Relaxed structures: Pm-3m Na3OCl(100) on P-4m2 InGaSb2(001) [zincblende (100)]

2 cells of Na3OCl(100) on 2 of InGaSb2(001), with [01-1] along [110]; the film is strained by +0.3% and +0.3% in the plane and +0.1% along its normal. The learned potential PET-MAD placed the film on the substrate, for up to three pairs of terminations. DFT then relaxed up to 6 Å on each side of the interface, with the rest of the substrate held and the rest of the film rigid, and the same atoms of each slab alone.

The interface (10 Cl, 8 Ga, 8 In, 30 Na, 10 O and 16 Sb atoms), relaxed in r2SCAN+rVV10:
82
Lattice="4.4447 4.4447 0 -4.4447 4.4447 0 0 0 60.48" pbc="T T F"
Ga 2.224 2.224 7.598
Sb -2.216 4.168 7.605
Sb 2.224 4.727 7.61
In 0.003 0.003 9.391
In 0 4.449 9.394
Sb 0.005 2.225 11.126
Sb -0.005 6.671 11.126
Ga -2.222 2.222 12.594
Ga 2.222 2.222 12.594
Sb -2.222 4.445 14.081
Sb 2.222 4.445 14.081
In 0 0 15.788
In 0 4.445 15.788
Sb 0 2.222 17.495
Sb 0 6.667 17.495
Ga -2.222 2.222 18.982
Ga 2.222 2.222 18.982
Sb -2.222 4.445 20.469
Sb 2.222 4.445 20.469
In 0 0 22.176
In 0 4.445 22.176
Sb 0 2.222 23.884
Sb 0 6.667 23.884
Ga -2.222 2.222 25.37
Ga 2.222 2.222 25.37
Sb -2.221 4.447 26.807
Sb 2.22 4.445 26.881
In -4.39 4.426 28.54
In -0.056 4.425 28.545
Sb 0.151 2.223 30.273
Sb -0.148 6.672 30.272
Ga 2.223 6.058 31.168
Na 2.224 2.464 32.548
Na 0.135 0.162 32.605
Na -0.142 4.601 32.591
O 2.221 5.098 32.758
O -2.224 4.785 33.196
Na -2.226 2.735 33.839
Na 2.216 4.671 35.168
Cl 0.112 2.805 35.322
Na -2.223 5.316 35.27
Cl -0.122 7.248 35.317
Na -0.005 0.57 37.453
Na -2.229 2.794 37.452
Na 2.215 2.794 37.452
O -2.228 5.016 37.453
Na -0.005 5.014 37.453
O 2.217 5.016 37.453
Cl -0.006 2.793 39.671
Na -2.228 5.016 39.671
Na 2.217 5.016 39.671
Cl -0.006 7.237 39.671
Na -0.005 0.57 41.89
Na -2.229 2.794 41.89
Na 2.215 2.794 41.89
O -2.228 5.016 41.89
Na -0.005 5.014 41.89
O 2.217 5.016 41.89
Cl -0.006 2.793 44.108
Na -2.228 5.016 44.108
Na 2.217 5.016 44.108
Cl -0.006 7.237 44.108
Na -0.005 0.57 46.327
Na -2.229 2.794 46.327
Na 2.215 2.794 46.327
O -2.228 5.016 46.327
Na -0.005 5.014 46.327
O 2.217 5.016 46.327
Cl -0.013 2.805 48.532
Na -2.231 5.009 48.538
Na 2.214 5.009 48.538
Cl -0.013 7.25 48.532
Na -0.004 0.564 50.736
Na -2.22 2.793 50.739
Na 2.224 2.793 50.739
Na -0.003 5.008 50.736
O -2.226 5.016 50.756
O 2.219 5.016 50.756
Cl -0.019 2.8 52.822
Cl -0.019 7.244 52.822
Na -2.224 5.015 52.93
Na 2.221 5.015 52.93

The strained slab of Pm-3m Na3OCl(100) alone (10 Cl, 30 Na and 10 O atoms), relaxed in r2SCAN+rVV10:
50
Lattice="4.4447 4.4447 0 -4.4447 4.4447 0 0 0 33.6" pbc="T T F"
Na -0.007 0.646 6.827
Na -2.301 2.804 6.842
Na 2.283 2.806 6.824
Na -0.004 4.949 6.847
O -2.229 5.024 6.87
O 2.213 5.03 6.871
Cl 0.017 2.796 9.03
Cl -0.055 7.274 9.04
Na 2.235 5.005 9.084
Na -2.234 5.051 9.084
Na -0.005 0.583 11.298
Na -2.229 2.807 11.298
Na 2.215 2.807 11.298
O -2.228 5.029 11.298
Na -0.005 5.027 11.298
O 2.217 5.029 11.298
Cl -0.006 2.806 13.517
Na -2.228 5.029 13.517
Na 2.217 5.029 13.517
Cl -0.006 7.25 13.517
Na -0.005 0.583 15.736
Na -2.229 2.807 15.735
Na 2.215 2.807 15.735
O -2.228 5.029 15.736
Na -0.005 5.027 15.736
O 2.217 5.029 15.736
Cl -0.006 2.806 17.954
Na -2.228 5.029 17.954
Na 2.217 5.029 17.954
Cl -0.006 7.25 17.954
Na -0.005 0.583 20.173
Na -2.229 2.807 20.173
Na 2.215 2.807 20.173
O -2.228 5.029 20.173
Na -0.005 5.027 20.173
O 2.217 5.029 20.173
Cl -0.014 2.818 22.378
Na -2.231 5.022 22.384
Na 2.213 5.022 22.384
Cl -0.014 7.263 22.378
Na -0.004 0.577 24.582
Na -2.22 2.807 24.585
Na 2.224 2.807 24.585
O -2.226 5.029 24.602
Na -0.004 5.021 24.582
O 2.218 5.029 24.602
Cl -0.02 2.813 26.668
Cl -0.02 7.257 26.668
Na -2.224 5.028 26.776
Na 2.221 5.028 26.776

The interface (10 Cl, 8 Ga, 8 In, 30 Na, 10 O and 16 Sb atoms), relaxed in r2SCAN+rVV10:
82
Lattice="4.4447 4.4447 0 -4.4447 4.4447 0 0 0 60.48" pbc="T T F"
In -0.002 0.01 7.678
Sb -0.004 2.684 7.829
Sb -0.002 6.226 7.828
Ga -2.228 2.229 9.374
Ga 2.219 2.226 9.373
Sb 2.245 4.449 10.901
Sb -2.244 4.451 10.901
In 0 0 12.599
In 0 4.445 12.599
Sb 0 2.222 14.306
Sb 0 6.667 14.306
Ga -2.222 2.222 15.793
Ga 2.222 2.222 15.793
Sb -2.222 4.445 17.28
Sb 2.222 4.445 17.28
In 0 0 18.987
In 0 4.445 18.987
Sb 0 2.222 20.695
Sb 0 6.667 20.695
Ga -2.222 2.222 22.181
Ga 2.222 2.222 22.181
Sb -2.222 4.445 23.668
Sb 2.222 4.445 23.668
In 0 0 25.375
In 0 4.445 25.375
Sb 0.005 6.656 27.047
Sb 0.006 2.236 27.089
Ga -2.179 6.66 28.554
Ga 2.192 6.661 28.551
Sb -2.524 4.461 30.064
Sb 2.539 4.464 30.061
In 0.009 3.967 31.048
Na 0.008 0.128 32.51
Na -2.099 6.736 32.484
Na 2.13 6.741 32.502
O 0.014 2.749 32.781
O 0.014 6.808 33.061
Na 0.017 4.8 33.878
Na 0.027 2.27 35.092
Na 0.017 7.365 35.169
Cl -2.339 4.844 35.259
Cl 2.381 4.838 35.25
Na 0.02 0.386 37.368
Na -2.2 2.607 37.368
O 0.022 2.608 37.368
Na 2.244 2.607 37.368
Na 0.02 4.831 37.368
O 0.022 7.053 37.368
Na 0.021 2.608 39.587
Cl -2.202 4.83 39.587
Cl 2.243 4.83 39.587
Na 0.021 7.053 39.587
Na 0.02 0.386 41.805
Na -2.2 2.607 41.806
O 0.022 2.608 41.805
Na 2.244 2.607 41.806
Na 0.02 4.831 41.805
O 0.022 7.053 41.805
Na 0.021 2.608 44.024
Cl -2.202 4.83 44.024
Cl 2.243 4.83 44.024
Na 0.021 7.053 44.024
Na 0.02 0.386 46.243
Na -2.2 2.607 46.243
O 0.022 2.608 46.243
Na 2.244 2.607 46.243
Na 0.02 4.831 46.243
O 0.022 7.053 46.243
Cl -2.209 4.842 48.448
Cl 2.236 4.842 48.448
Na 0.018 2.601 48.454
Na 0.018 7.046 48.454
Na 0.029 0.386 50.655
Na -2.199 2.601 50.652
O 0.023 2.609 50.672
Na 2.246 2.601 50.652
Na 0.029 4.831 50.655
O 0.023 7.053 50.672
Cl -2.215 4.837 52.738
Cl 2.23 4.837 52.738
Na 0.026 2.607 52.846
Na 0.026 7.052 52.846

The interface (10 Cl, 8 Ga, 8 In, 30 Na, 10 O and 16 Sb atoms), relaxed in r2SCAN+rVV10:
82
Lattice="4.4447 4.4447 0 -4.4447 4.4447 0 0 0 60.48" pbc="T T F"
In -0.002 0.01 7.529
Sb -0.004 2.684 7.68
Sb -0.002 6.226 7.678
Ga -2.228 2.229 9.224
Ga 2.219 2.226 9.223
Sb 2.245 4.449 10.751
Sb -2.244 4.451 10.752
In 0 0 12.449
In 0 4.445 12.449
Sb 0 2.222 14.157
Sb 0 6.667 14.157
Ga -2.222 2.222 15.644
Ga 2.222 2.222 15.644
Sb -2.222 4.445 17.13
Sb 2.222 4.445 17.13
In 0 0 18.838
In 0 4.445 18.838
Sb 0 2.222 20.545
Sb 0 6.667 20.545
Ga -2.222 2.222 22.032
Ga 2.222 2.222 22.032
Sb -2.222 4.445 23.518
Sb 2.222 4.445 23.518
In 0 0 25.226
In 0 4.445 25.226
Sb -0.002 2.241 26.924
Sb -0.002 6.654 26.916
Ga -2.215 6.648 28.419
Ga 2.211 6.647 28.419
Sb -2.636 4.445 29.941
Sb 2.631 4.445 29.943
In -0.003 4.283 30.616
Cl -0.008 2.701 32.997
Na -2.625 4.794 33.052
Na 2.601 4.833 33.053
Cl -0.005 6.98 33.228
Na -0.01 4.821 34.999
Na -2.267 2.592 35.236
Na 2.246 2.593 35.195
O -2.263 4.818 35.238
O 2.242 4.817 35.238
Na -0.01 0.323 35.6
Cl -0.016 2.632 37.478
Na -2.058 4.838 37.459
Na 2.036 4.815 37.459
Cl -0.008 7.008 37.505
Na -0.012 0.378 39.682
Na -2.236 2.602 39.681
Na 2.208 2.602 39.681
O -2.235 4.824 39.681
Na -0.012 4.823 39.682
O 2.21 4.824 39.681
Cl -0.013 2.601 41.9
Na -2.235 4.824 41.9
Na 2.21 4.824 41.9
Cl -0.013 7.046 41.9
Na -0.012 0.378 44.119
Na -2.236 2.602 44.119
Na 2.208 2.602 44.119
O -2.235 4.824 44.119
Na -0.012 4.823 44.119
O 2.21 4.824 44.119
Cl -0.013 2.601 46.337
Na -2.235 4.824 46.337
Na 2.21 4.824 46.337
Cl -0.013 7.046 46.337
Na -0.012 0.378 48.556
Na -2.236 2.602 48.556
Na 2.208 2.602 48.556
O -2.235 4.824 48.556
Na -0.012 4.823 48.556
O 2.21 4.824 48.556
Cl -0.023 2.607 50.816
Na -2.242 4.819 50.772
Na 2.203 4.819 50.772
Cl -0.023 7.052 50.816
Na -0.013 0.375 53.013
Na -2.234 2.601 53.01
Na 2.211 2.601 53.01
O -2.237 4.824 52.978
Na -0.013 4.819 53.013
O 2.207 4.824 52.978

The strained slab of Pm-3m Na3OCl(100) alone (10 Cl, 30 Na and 10 O atoms), relaxed in r2SCAN+rVV10:
50
Lattice="4.4447 4.4447 0 -4.4447 4.4447 0 0 0 33.6" pbc="T T F"
Na -2.47 4.845 6.81
Na 2.448 4.845 6.81
Cl -0.014 2.556 6.869
Cl -0.013 7.187 6.871
Na -0.012 5.104 8.858
Na -1.993 2.637 9.014
Na 1.965 2.637 9.006
O -2.232 4.861 8.994
O 2.208 4.856 8.994
Na -0.012 0.177 9.165
Cl -0.042 2.617 11.248
Na -2.141 4.861 11.216
Na 2.117 4.88 11.216
Cl 0.021 7.057 11.255
Na -0.013 0.409 13.432
Na -2.237 2.633 13.432
Na 2.208 2.633 13.432
O -2.235 4.856 13.432
Na -0.013 4.854 13.432
O 2.21 4.856 13.432
Cl -0.014 2.632 15.651
Na -2.235 4.855 15.651
Na 2.209 4.855 15.651
Cl -0.014 7.077 15.651
Na -0.013 0.409 17.87
Na -2.237 2.633 17.869
Na 2.208 2.633 17.869
O -2.235 4.856 17.87
Na -0.013 4.854 17.87
O 2.21 4.856 17.87
Cl -0.014 2.632 20.088
Na -2.235 4.855 20.088
Na 2.209 4.855 20.088
Cl -0.014 7.077 20.088
Na -0.013 0.409 22.307
Na -2.237 2.633 22.307
Na 2.208 2.633 22.307
O -2.235 4.856 22.307
Na -0.013 4.854 22.307
O 2.21 4.856 22.307
Na -2.243 4.85 24.523
Na 2.202 4.85 24.523
Cl -0.023 2.639 24.567
Cl -0.023 7.083 24.567
O -2.238 4.855 26.729
O 2.207 4.855 26.729
Na -0.013 0.406 26.764
Na -2.234 2.632 26.761
Na 2.21 2.632 26.761
Na -0.013 4.851 26.764
